Relaxed structures: CaSnTeO6

Films of CaSnTeO6 with (11-20) faces were cut to different thicknesses. Each has the bulk's composition, and bare surfaces. Indices refer to the conventional cell of the ordered crystal (P312). The in-plane lattice was held at the bulk's, and all atoms relaxed.

The (11-20) surface of CaSnTeO6 (P312), 5.3 Å film, relaxed in HSE06:
18
Lattice="5.0389 0 0 0 9.1299 0 0 0 17.724" pbc="T T F"
O 3.772 2.955 6.538
O 3.603 6.316 6.638
O 4.076 8.976 7.164
Sn 2.992 1.539 7.489
Ca 4.797 4.552 7.616
Te 2.906 7.587 7.715
O 1.698 9.072 7.917
O 1.404 2.808 8.302
O 1.462 6.41 8.285
O 3.577 1.845 9.439
O 3.635 7.373 9.422
O 3.341 4.507 9.807
Te 2.133 3.022 10.009
Ca 0.242 9.117 10.108
Sn 2.047 6.104 10.235
O 0.963 4.411 10.56
O 1.436 1.751 11.086
O 1.267 7.52 11.186

The (11-20) surface of CaSnTeO6 (P312), 5.3 Å film, relaxed in PBEsol:
18
Lattice="4.9968 0 0 0 9.1606 0 0 0 17.724" pbc="T T F"
O 3.739 2.981 6.535
O 3.568 6.306 6.623
O 4.009 9.006 7.055
Sn 2.948 1.553 7.485
Ca 4.73 4.566 7.644
Te 2.861 7.605 7.69
O 1.641 9.117 7.971
O 1.361 2.83 8.318
O 1.402 6.419 8.286
O 3.594 1.839 9.438
O 3.635 7.41 9.406
O 3.356 4.537 9.753
Te 2.136 3.025 10.034
Ca 0.267 9.146 10.08
Sn 2.048 6.133 10.239
O 0.988 4.426 10.669
O 1.428 1.726 11.101
O 1.257 7.561 11.189

The (11-20) surface of CaSnTeO6 (P312), 5.3 Å film, relaxed in r2SCAN:
18
Lattice="5.0064 0 0 0 9.1492 0 0 0 17.724" pbc="T T F"
O 3.745 2.97 6.537
O 3.564 6.309 6.627
O 4.015 8.993 7.089
Sn 2.952 1.549 7.482
Ca 4.765 4.567 7.634
Te 2.863 7.597 7.695
O 1.657 9.102 7.97
O 1.379 2.818 8.323
O 1.417 6.415 8.291
O 3.589 1.841 9.432
O 3.628 7.393 9.401
O 3.349 4.527 9.754
Te 2.144 3.023 10.029
Ca 0.241 9.141 10.09
Sn 2.055 6.124 10.242
O 0.992 4.419 10.635
O 1.442 1.734 11.097
O 1.262 7.545 11.187

The (11-20) surface of CaSnTeO6 (P312), 7.9 Å film, relaxed in HSE06:
27
Lattice="5.0389 0 0 0 9.1299 0 0 0 20.3684" pbc="T T F"
O 3.767 2.946 6.545
O 3.54 6.301 6.599
O 3.87 9.014 6.885
Sn 2.878 1.576 7.481
Ca 4.893 4.525 7.538
Te 2.826 7.622 7.608
O 1.597 9.07 7.933
O 1.531 6.394 8.401
O 1.548 2.874 8.53
O 3.709 7.493 9.268
O 3.654 1.665 9.38
O 3.629 4.454 9.545
Ca 0 0.04 10.184
Te 2.519 2.99 10.184
Sn 2.519 6.05 10.184
O 1.41 4.454 10.823
O 1.384 1.665 10.989
O 1.33 7.493 11.101
O 3.491 2.874 11.839
O 3.508 6.394 11.967
O 3.442 9.07 12.436
Ca 0.146 4.525 12.83
Te 2.213 7.622 12.761
Sn 2.161 1.576 12.888
O 1.169 9.014 13.483
O 1.272 2.946 13.824
O 1.499 6.301 13.77

The (11-20) surface of CaSnTeO6 (P312), 7.9 Å film, relaxed in PBEsol:
27
Lattice="4.9968 0 0 0 9.1606 0 0 0 20.3684" pbc="T T F"
O 3.749 2.966 6.546
O 3.518 6.294 6.601
O 3.8 9.041 6.798
Sn 2.834 1.585 7.469
Ca 4.853 4.541 7.552
Te 2.776 7.641 7.59
O 1.537 9.112 7.977
O 1.469 6.401 8.401
O 1.497 2.895 8.521
O 3.69 7.529 9.262
O 3.643 1.663 9.369
O 3.625 4.478 9.538
Ca 0 0.035 10.184
Te 2.498 3.001 10.184
Sn 2.498 6.078 10.184
O 1.372 4.478 10.83
O 1.353 1.663 10.999
O 1.307 7.529 11.107
O 3.499 2.895 11.847
O 3.528 6.401 11.968
O 3.46 9.112 12.392
Ca 0.144 4.541 12.816
Te 2.221 7.641 12.778
Sn 2.163 1.585 12.9
O 1.197 9.041 13.57
O 1.247 2.966 13.823
O 1.479 6.294 13.768

The (11-20) surface of CaSnTeO6 (P312), 7.9 Å film, relaxed in r2SCAN:
27
Lattice="5.0064 0 0 0 9.1492 0 0 0 20.3684" pbc="T T F"
O 3.742 2.956 6.546
O 3.506 6.296 6.606
O 3.796 9.03 6.829
Sn 2.829 1.584 7.473
Ca 4.878 4.539 7.542
Te 2.772 7.633 7.597
O 1.546 9.097 7.985
O 1.477 6.395 8.406
O 1.507 2.891 8.53
O 3.681 7.513 9.257
O 3.636 1.668 9.368
O 3.618 4.469 9.536
Ca 0 0.035 10.184
Te 2.503 2.999 10.184
Sn 2.503 6.065 10.184
O 1.389 4.469 10.832
O 1.371 1.668 11
O 1.325 7.513 11.112
O 3.499 2.891 11.839
O 3.529 6.395 11.963
O 3.461 9.097 12.383
Ca 0.128 4.539 12.826
Te 2.234 7.633 12.771
Sn 2.177 1.584 12.896
O 1.211 9.03 13.54
O 1.265 2.956 13.822
O 1.5 6.296 13.762

The (11-20) surface of CaSnTeO6 (P312), 10.6 Å film, relaxed in HSE06:
36
Lattice="5.0389 0 0 0 9.1299 0 0 0 23.0129" pbc="T T F"
O 3.742 2.951 6.542
O 3.493 6.293 6.602
O 3.874 9.004 6.889
Sn 2.892 1.567 7.491
Ca 4.86 4.538 7.523
Te 2.826 7.624 7.629
O 1.609 9.081 7.956
O 1.496 6.436 8.428
O 1.508 2.84 8.528
O 3.722 7.478 9.275
O 3.66 1.683 9.392
O 3.568 4.479 9.492
Ca 0.088 0.009 10.207
Te 2.494 3.016 10.154
Sn 2.473 6.07 10.204
O 1.377 4.45 10.827
O 1.46 1.682 11.075
O 1.487 7.534 11.234
O 3.552 2.969 11.779
O 3.579 6.247 11.938
O 3.662 9.015 12.185
Sn 2.566 1.505 12.809
Ca 4.951 4.574 12.806
Te 2.545 7.581 12.859
O 1.471 9.044 13.521
O 1.379 6.248 13.621
O 1.317 2.913 13.737
O 3.531 7.405 14.484
O 3.543 1.871 14.585
O 3.43 4.516 15.057
Te 2.212 3.059 15.383
Sn 2.147 6.132 15.522
Ca 0.179 9.103 15.49
O 1.165 4.439 16.124
O 1.546 1.728 16.41
O 1.297 7.516 16.471

The (11-20) surface of CaSnTeO6 (P312), 10.6 Å film, relaxed in PBEsol:
36
Lattice="4.9968 0 0 0 9.1606 0 0 0 23.0129" pbc="T T F"
O 3.715 2.972 6.542
O 3.472 6.287 6.598
O 3.806 9.034 6.808
Sn 2.843 1.575 7.48
Ca 4.818 4.553 7.534
Te 2.777 7.643 7.608
O 1.544 9.119 7.988
O 1.429 6.442 8.417
O 1.446 2.855 8.518
O 3.695 7.516 9.269
O 3.636 1.675 9.386
O 3.55 4.5 9.477
Ca 0.09 0.009 10.189
Te 2.461 3.027 10.154
Sn 2.441 6.093 10.197
O 1.331 4.474 10.839
O 1.415 1.685 11.088
O 1.448 7.567 11.23
O 3.549 2.987 11.783
O 3.582 6.265 11.925
O 3.666 9.054 12.174
Sn 2.555 1.513 12.815
Ca 4.907 4.589 12.824
Te 2.536 7.607 12.859
O 1.446 9.08 13.536
O 1.361 6.255 13.627
O 1.302 2.935 13.744
O 3.551 7.435 14.494
O 3.568 1.862 14.596
O 3.453 4.539 15.025
Te 2.22 3.062 15.405
Sn 2.154 6.155 15.533
Ca 0.179 9.133 15.479
O 1.191 4.453 16.205
O 1.524 1.707 16.415
O 1.281 7.553 16.471

The (11-20) surface of CaSnTeO6 (P312), 10.6 Å film, relaxed in r2SCAN:
36
Lattice="5.0064 0 0 0 9.1492 0 0 0 23.0129" pbc="T T F"
O 3.713 2.963 6.544
O 3.458 6.287 6.606
O 3.804 9.021 6.842
Sn 2.84 1.575 7.483
Ca 4.845 4.551 7.531
Te 2.772 7.634 7.617
O 1.553 9.106 7.995
O 1.437 6.437 8.427
O 1.459 2.854 8.528
O 3.684 7.499 9.266
O 3.63 1.682 9.383
O 3.544 4.493 9.48
Ca 0.091 0.008 10.179
Te 2.467 3.024 10.156
Sn 2.446 6.083 10.204
O 1.346 4.464 10.841
O 1.431 1.685 11.084
O 1.46 7.554 11.235
O 3.546 2.979 11.778
O 3.575 6.26 11.929
O 3.66 9.038 12.172
Sn 2.56 1.508 12.809
Ca 4.916 4.582 12.834
Te 2.539 7.599 12.857
O 1.462 9.067 13.533
O 1.376 6.256 13.63
O 1.322 2.925 13.747
O 3.548 7.428 14.485
O 3.57 1.863 14.586
O 3.453 4.531 15.018
Te 2.235 3.059 15.396
Sn 2.167 6.15 15.53
Ca 0.162 9.125 15.482
O 1.202 4.446 16.17
O 1.548 1.712 16.407
O 1.293 7.537 16.469
